Relaxed surfaces of Nb2Sc2C3 (P4/mmm)

Miller indices refer to the conventional cell with roughly a = 4.5 Å, c = 4.6 Å. A slab's termination, or an adsorbate's site, needn't be the most stable one. Unless it was free, the lattice is the bulk crystal's, which may come from another functional.

A (001) slab (9 C, 6 Nb and 6 Sc atoms), relaxed in r2SCAN with the first 7 atoms held:
21
Lattice="4.4696 0 0 0 4.4696 0 0 0 26.4457" pbc="T T F"
Nb 0 0 12.068
C 2.235 0 12.068
C 0 2.235 12.068
Nb 2.235 2.235 12.068
C 0 0 14.377
Sc 2.235 0 14.377
Sc 0 2.235 14.377
C 2.235 0 7.372
C 0 2.235 7.372
Nb 2.235 2.235 7.446
Nb 0 0 7.619
C 0 0 9.687
Sc 2.235 0 9.769
Sc 0 2.235 9.769
Nb 0 0 16.605
C 2.235 0 16.687
C 0 2.235 16.687
Nb 2.235 2.235 16.712
Sc 2.235 0 18.936
Sc 0 2.235 18.936
C 0 0 19.098

A (100) slab (9 C, 6 Nb and 6 Sc atoms), relaxed in r2SCAN with the first 7 atoms held:
21
Lattice="4.4696 0 0 0 4.6183 0 0 0 26.074" pbc="T T F"
Nb 0 0 11.92
C 2.235 0 11.92
C 0 2.309 11.92
Sc 2.235 2.309 11.92
C 0 0 14.154
Nb 2.235 0 14.154
Sc 0 2.309 14.154
Sc 2.235 2.309 7.241
C 0 2.309 7.39
C 2.235 0 7.516
Nb 0 0 7.615
C 0 0 9.648
Nb 2.235 0 9.721
Sc 0 2.309 9.686
Nb 0 0 16.317
Sc 2.235 2.309 16.349
C 2.235 0 16.426
C 0 2.309 16.432
Nb 2.235 0 18.447
Sc 0 2.309 18.612
C 0 0 18.706
